Relaxed surfaces of YSr7O8 (Fm-3m)

Miller indices refer to the conventional cell with roughly a = 10.2 Å. A slab's termination, or an adsorbate's site, needn't be the most stable one. Unless it was free, the lattice is the bulk crystal's, which may come from another functional.

A (100) slab (24 O, 21 Sr and 3 Y atoms), relaxed in r2SCAN+rVV10 with the first 16 atoms held:
48
Lattice="7.1864 0 0 0 7.1864 0 0 0 28.2553" pbc="T T F"
O 3.593 3.593 12.782
O 3.593 0 12.933
Sr 1.797 1.797 12.933
Sr 5.39 1.797 12.933
O 0 3.593 12.933
Sr 1.797 5.39 12.933
Sr 5.39 5.39 12.933
O 0 0 13.084
Y 0 0 15.474
Sr 3.593 0 15.474
O 1.69 1.69 15.474
O 5.497 1.69 15.474
Sr 0 3.593 15.474
Sr 3.593 3.593 15.474
O 1.69 5.497 15.474
O 5.497 5.497 15.474
Sr 1.798 1.798 7.692
Sr 5.388 1.798 7.692
Sr 1.798 5.388 7.692
Sr 5.388 5.388 7.692
O 3.593 0 7.922
O 0 3.593 7.922
O 0 0 8.02
O 3.593 3.593 8.158
Sr 3.593 0 10.338
Sr 0 3.593 10.338
Y 3.593 3.593 10.345
Sr 0 0 10.366
O 1.904 1.904 10.376
O 5.283 1.904 10.376
O 1.904 5.283 10.376
O 5.283 5.283 10.376
O 0 0 17.802
Sr 1.777 1.777 18.037
Sr 5.41 1.777 18.037
Sr 1.777 5.41 18.037
Sr 5.41 5.41 18.037
O 3.593 0 18.058
O 0 3.593 18.058
O 3.593 3.593 18.178
Y 3.593 3.593 20.436
O 1.924 1.924 20.477
O 5.263 1.924 20.477
O 1.924 5.263 20.477
O 5.263 5.263 20.477
Sr 3.593 0 20.745
Sr 0 3.593 20.745
Sr 0 0 20.83
